Relaxed surfaces of RuInZr6Sn16O48 (P-31m)

Miller indices refer to the conventional cell with roughly a = 10.5 Å, c = 9.1 Å. A slab's termination, or an adsorbate's site, needn't be the most stable one. Unless it was free, the lattice is the bulk crystal's, which may come from another functional.

A (10-11) slab (2 In, 96 O, 2 Ru, 32 Sn and 12 Zr atoms, net moment 6 μB), relaxed in r2SCAN with the first 60 atoms held:
144
Lattice="10.5408 0 0 5.2704 12.8717 0 0 0 27.3942" pbc="T T F"
O 3.504 5.591 11.319
O 8.87 5.617 11.345
O 6.144 11.999 11.294
O 11.414 12.002 11.29
Sn 2.632 3.742 11.593
Sn 7.921 3.726 11.609
Sn 10.554 10.137 11.591
Sn 5.27 10.156 11.595
O 1.746 1.912 11.907
O 7.023 1.876 11.894
O 9.706 8.204 11.896
O 4.371 8.311 11.874
Zr 5.27 6.398 12.13
Ru 10.541 6.398 12.13
Zr 7.906 12.834 12.13
Zr 13.176 12.834 12.13
O 6.169 4.484 12.387
O 11.376 4.591 12.365
O 8.795 10.884 12.354
O 14.059 10.919 12.367
Sn 5.27 2.639 12.666
Sn 10.528 2.659 12.67
Sn 7.908 9.054 12.668
Sn 13.16 9.07 12.652
O 7.036 7.205 12.942
O 12.211 7.178 12.916
O 4.397 0.797 12.967
O 9.667 0.793 12.97
O 3.517 3.436 13.43
O 6.149 9.846 13.434
O 11.455 9.876 13.383
O 8.789 3.439 13.458
O 9.706 6.152 13.936
O 4.371 6.13 14.042
O 7.023 12.586 14.043
O 12.287 12.598 14.079
O 6.124 2.331 14.528
O 11.395 2.345 14.514
O 14.032 8.739 14.486
O 8.712 8.753 14.5
Sn 5.258 0.486 14.83
Sn 10.541 0.481 14.811
Sn 7.908 6.919 14.79
Sn 13.16 6.903 14.805
O 7.023 5.081 15.085
O 12.293 5.052 15.082
O 14.933 11.513 15.11
O 9.626 11.564 15.08
Zr 2.635 3.161 15.348
Zr 7.906 3.161 15.348
Zr 5.27 9.597 15.348
In 10.541 9.597 15.348
O 8.788 1.241 15.612
O 3.518 1.269 15.615
O 11.455 7.63 15.616
O 6.149 7.68 15.587
Sn 5.27 5.84 15.886
Sn 10.554 5.836 15.866
Sn 7.921 12.29 15.891
Sn 13.173 12.274 15.907
O 6.844 5.94 7.65
O 12.15 6.001 7.725
O 14.739 12.337 7.682
O 9.493 12.362 7.677
O 8.861 2.403 7.984
O 3.709 2.314 8.101
O 11.592 8.749 8.123
O 6.314 8.759 8.087
Sn 2.78 0.579 8.448
Sn 8.094 0.671 8.44
Sn 5.418 7.022 8.449
Sn 10.663 7.03 8.491
O 4.445 5.092 8.624
O 9.698 5.185 8.577
O 7.068 11.52 8.61
O 12.343 11.544 8.608
O 0.959 1.208 8.922
O 6.218 1.252 8.925
O 3.592 7.683 8.93
O 8.83 7.72 8.914
Zr 5.189 3.167 8.99
In 10.478 3.188 8.975
Zr 7.794 9.623 8.992
Zr 13.086 9.658 8.969
Sn 7.945 5.799 9.306
Sn 5.295 12.234 9.334
Sn 10.586 12.233 9.34
Sn 2.691 5.796 9.353
O 4.466 10.365 9.749
O 1.832 3.966 9.754
O 7.095 3.987 9.786
O 9.726 10.366 9.756
O 3.588 0.208 10.304
O 8.851 0.202 10.306
O 6.24 6.642 10.298
O 11.407 6.626 10.414
O 4.395 2.936 10.837
O 7.032 9.333 10.844
O 12.313 9.34 10.805
O 9.629 2.906 10.908
O 4.377 4.015 16.267
O 9.646 4.019 16.286
O 7.006 10.484 16.318
O 12.321 10.479 16.315
O 8.783 6.628 16.627
O 0.889 0.234 16.67
O 6.103 0.265 16.739
O 3.51 6.645 16.668
O 1.668 2.942 17.215
O 6.945 2.912 17.204
O 4.311 9.394 17.218
O 9.534 9.306 17.265
O 6.08 5.615 17.761
O 11.37 5.659 17.756
O 8.823 12.103 17.776
O 14.005 12.128 17.773
Sn 5.244 3.756 18.152
Sn 10.517 3.817 18.198
Sn 7.92 10.227 18.2
Sn 13.131 10.279 18.186
Ru 10.601 12.861 18.425
O 4.344 1.85 18.517
Zr 2.75 6.381 18.496
Zr 7.978 6.395 18.454
Zr 5.39 12.82 18.5
O 6.954 8.324 18.628
O 9.59 1.881 18.67
O 12.22 8.408 18.686
O 11.297 11.151 18.783
O 3.492 4.461 18.921
O 8.71 4.471 18.905
Sn 2.498 2.54 19.032
Sn 7.764 2.554 19.019
Sn 10.337 8.864 19.047
Sn 5.121 9.027 19.048
O 6.151 10.925 18.955
O 6.739 0.758 19.323
O 1.598 0.817 19.411
O 4.187 7.3 19.412
O 9.461 7.148 19.457
O 11.611 3.638 19.848
O 14.226 10.145 19.838
O 6.289 3.53 19.851
O 8.999 10.016 19.886

A (10-11) slab (2 In, 96 O, 2 Ru, 32 Sn and 12 Zr atoms, net moment 4 μB), relaxed in r2SCAN with the first 56 atoms held:
144
Lattice="10.5408 0 0 5.2704 12.8717 0 0 0 27.765" pbc="T T F"
O 4.435 1.73 11.789
O 9.642 1.837 11.767
O 7.023 8.274 11.788
O 12.287 8.309 11.8
Zr 2.635 6.36 12.024
Zr 7.906 6.36 12.024
Zr 5.27 12.796 12.024
Ru 10.541 12.796 12.024
O 3.525 4.41 12.248
O 8.789 4.445 12.26
O 6.169 10.882 12.281
O 11.376 10.989 12.259
Sn 7.89 2.596 12.545
Sn 2.638 2.58 12.561
Sn 5.27 9.037 12.559
Sn 10.528 9.056 12.564
O 1.766 0.731 12.836
O 6.941 0.704 12.809
O 4.397 7.195 12.86
O 9.667 7.191 12.864
O 6.185 3.402 13.276
O 11.419 3.372 13.327
O 14.058 9.833 13.323
O 8.789 9.836 13.352
O 9.706 12.55 13.829
O 12.293 6.112 13.937
O 14.912 12.528 13.936
O 7.016 6.124 13.972
O 3.441 2.279 14.393
O 8.762 2.265 14.38
O 6.124 8.729 14.421
O 11.395 8.743 14.407
Sn 2.638 0.445 14.683
Sn 7.89 0.429 14.699
Sn 5.258 6.883 14.724
Sn 10.541 6.879 14.704
O 9.662 5.039 15.004
O 4.356 5.09 14.974
O 7.023 11.479 14.978
O 12.293 11.45 14.975
In 5.27 3.123 15.242
Zr 10.541 3.123 15.242
Zr 7.906 9.559 15.242
Zr 13.176 9.559 15.242
O 0.879 1.207 15.48
O 6.185 1.156 15.51
O 8.788 7.638 15.505
O 3.518 7.667 15.509
Sn 2.651 5.816 15.785
Sn 7.903 5.8 15.801
Sn 5.27 12.238 15.779
Sn 10.554 12.234 15.76
O 1.779 3.98 16.104
O 7.099 3.966 16.091
O 4.417 10.374 16.076
O 9.687 10.388 16.063
O 4.238 5.86 7.499
O 6.813 12.325 7.521
O 12.134 12.467 7.542
O 9.057 8.488 7.686
O 1.006 2.292 7.944
O 3.674 8.723 7.917
O 6.299 2.346 7.976
Sn 10.661 0.542 8.325
Sn 5.365 0.575 8.349
O 7.234 5.247 8.314
Sn 13.351 6.983 8.276
O 9.656 11.542 8.342
O 12.284 5.068 8.405
O 14.902 11.547 8.442
Sn 7.903 7.213 8.502
O 3.524 1.246 8.724
O 11.461 7.574 8.696
O 8.843 1.282 8.786
Zr 2.496 3.108 8.87
Zr 7.811 3.122 8.866
O 6.06 7.689 8.899
In 10.468 9.633 8.891
Zr 5.07 9.657 8.92
Sn 5.293 5.7 9.177
Sn 7.923 12.158 9.175
Sn 13.138 12.218 9.23
Sn 10.692 5.829 9.397
O 4.458 3.868 9.607
O 9.752 4.028 9.564
O 7.072 10.293 9.604
O 12.37 10.335 9.615
O 0.941 0.155 10.148
O 3.551 6.559 10.126
O 8.939 6.614 10.101
O 6.152 0.168 10.191
O 1.731 2.889 10.705
O 7.063 2.883 10.67
O 4.341 9.352 10.734
O 9.597 9.247 10.763
O 6.216 5.483 11.014
O 8.827 11.978 11.068
O 14.062 11.995 11.085
O 11.435 5.505 11.211
Sn 5.262 3.643 11.494
Sn 10.515 3.673 11.519
Sn 7.925 10.174 11.509
Sn 13.121 10.21 11.534
O 3.517 0.137 16.498
O 8.781 0.153 16.54
O 6.122 6.588 16.546
O 11.431 6.612 16.541
O 4.269 2.805 17.135
O 9.599 2.878 17.065
O 6.961 9.322 17.06
O 12.226 9.311 17.087
O 3.563 5.581 17.618
O 8.769 5.603 17.644
O 6.089 11.987 17.636
O 11.366 12.015 17.625
Sn 2.646 3.714 18.041
Sn 7.845 3.767 18.019
Sn 5.243 10.131 18.007
Sn 10.533 10.173 18.045
O 4.342 8.254 18.348
Zr 10.657 6.303 18.381
Zr 8.023 12.808 18.355
Zr 13.277 12.777 18.384
O 1.669 1.813 18.463
O 6.963 1.863 18.517
Ru 5.243 6.338 18.544
O 9.596 8.258 18.508
O 6.063 4.481 18.726
O 8.732 10.851 18.744
O 11.413 4.413 18.768
O 14.034 10.843 18.766
Sn 5.119 2.504 18.943
Sn 10.388 2.515 18.911
Sn 7.78 8.934 18.861
Sn 13.058 8.905 18.927
O 6.804 7.091 19.065
O 4.231 0.731 19.287
O 9.474 0.78 19.285
O 12.128 7.193 19.272
O 8.956 3.626 19.677
O 6.295 9.86 19.71
O 11.616 10.008 19.708
O 3.632 3.488 19.762
O 4.457 6.164 20.028

A (11-20) slab (2 In, 96 O, 2 Ru, 32 Sn and 12 Zr atoms, net moment 6 μB), relaxed in r2SCAN with the first 50 atoms held:
144
Lattice="9.0747 0 0 0 18.2572 0 0 0 24.7848" pbc="T T F"
O 1.107 7.682 10.265
O 1.107 10.575 10.265
Zr 0 0 11.1
Zr 4.537 0 11.1
Sn 2.27 3.043 11.1
Sn 6.804 3.043 11.1
Sn 2.253 6.096 11.113
Sn 6.821 6.096 11.087
Ru 0 9.129 11.1
In 4.537 9.129 11.1
Sn 2.253 12.161 11.113
Sn 6.821 12.161 11.087
Sn 2.27 15.214 11.1
Sn 6.804 15.214 11.1
O 7.967 7.682 11.935
O 7.967 10.575 11.935
O 3.355 1.527 11.979
O 7.908 1.538 11.999
O 3.355 4.562 11.973
O 7.908 4.574 11.954
O 3.34 7.545 12.014
O 3.34 10.713 12.014
O 3.355 13.695 11.973
O 7.908 13.683 11.954
O 3.355 16.73 11.979
O 7.908 16.719 11.999
O 5.753 6.105 12.846
O 1.107 9.129 12.77
O 5.753 12.152 12.846
O 1.144 0 12.866
O 5.753 0 12.879
O 1.167 3.017 12.853
O 5.719 3.04 12.852
O 1.144 6.094 12.852
O 5.734 9.129 12.929
O 1.144 12.163 12.852
O 1.167 15.24 12.853
O 5.719 15.217 12.852
Sn 2.253 1.505 13.738
Zr 0 4.564 13.735
Zr 4.537 4.564 13.735
Sn 2.253 7.601 13.719
Sn 6.821 7.624 13.732
Sn 6.821 10.634 13.732
Sn 2.253 10.656 13.719
Zr 0 13.693 13.735
Zr 4.537 13.693 13.735
Sn 2.253 16.752 13.738
Sn 6.821 1.527 13.751
Sn 6.821 16.73 13.751
O 1.625 0 7.327
O 6.122 0 7.336
O 6.432 9.129 7.332
O 1.413 9.129 7.352
O 1.067 3.019 7.643
O 5.573 6.105 7.639
O 5.573 12.152 7.639
O 1.067 15.238 7.643
O 5.576 3.041 7.677
O 1.039 6.096 7.663
O 1.039 12.161 7.663
O 5.576 15.216 7.677
Sn 2.153 1.544 8.442
Sn 6.669 1.547 8.443
Sn 2.091 7.613 8.438
Sn 2.091 10.644 8.438
Sn 2.153 16.713 8.442
Sn 6.669 16.71 8.443
Zr 0.194 4.544 8.527
Zr 4.698 4.578 8.543
Sn 6.687 7.539 8.454
Sn 6.687 10.719 8.454
Zr 0.194 13.713 8.527
Zr 4.698 13.679 8.543
O 3.377 9.129 9.142
O 3.403 0 9.304
O 7.913 0 9.298
O 3.278 3.034 9.295
O 7.821 3.02 9.295
O 3.232 6.119 9.302
O 7.84 6.087 9.282
O 3.232 12.139 9.302
O 7.84 12.17 9.282
O 3.278 15.223 9.295
O 7.821 15.237 9.295
O 8.01 9.129 9.508
O 1.149 1.53 10.227
O 5.689 1.532 10.242
O 5.708 7.558 10.205
O 5.708 10.699 10.205
O 1.149 16.727 10.227
O 5.689 16.725 10.242
O 1.128 4.568 10.309
O 5.677 4.568 10.298
O 1.128 13.69 10.309
O 5.677 13.69 10.298
O 3.399 0 14.431
O 3.362 9.129 14.513
O 8.035 0 14.562
O 3.37 3.038 14.6
O 7.926 3.025 14.617
O 3.378 6.086 14.592
O 7.929 6.098 14.59
O 7.968 9.129 14.555
O 3.378 12.171 14.592
O 7.929 12.16 14.59
O 3.37 15.219 14.6
O 7.926 15.232 14.617
O 1.22 1.481 15.548
O 5.814 1.526 15.55
O 1.14 4.54 15.525
O 5.693 4.571 15.536
O 1.236 7.59 15.515
O 5.81 7.584 15.548
O 1.236 10.667 15.515
O 5.81 10.674 15.548
O 1.14 13.718 15.525
O 5.693 13.686 15.536
O 5.814 16.731 15.55
O 1.22 16.776 15.548
Ru 8.975 0 16.197
In 4.286 0 16.337
Zr 4.349 9.129 16.276
Zr 8.904 9.129 16.322
Sn 2.417 3.001 16.43
Sn 6.892 3.003 16.373
Sn 2.376 6.109 16.38
Sn 6.947 6.096 16.388
Sn 2.376 12.148 16.38
Sn 6.947 12.161 16.388
Sn 2.417 15.256 16.43
Sn 6.892 15.254 16.373
O 8.118 1.385 17.056
O 3.463 7.608 17.146
O 3.463 10.649 17.146
O 8.118 16.872 17.056
O 8.042 7.566 17.185
O 8.042 10.691 17.185
O 3.517 1.651 17.311
O 3.517 16.606 17.311
O 7.495 4.505 17.486
O 2.9 4.598 17.515
O 2.9 13.659 17.515
O 7.495 13.753 17.486
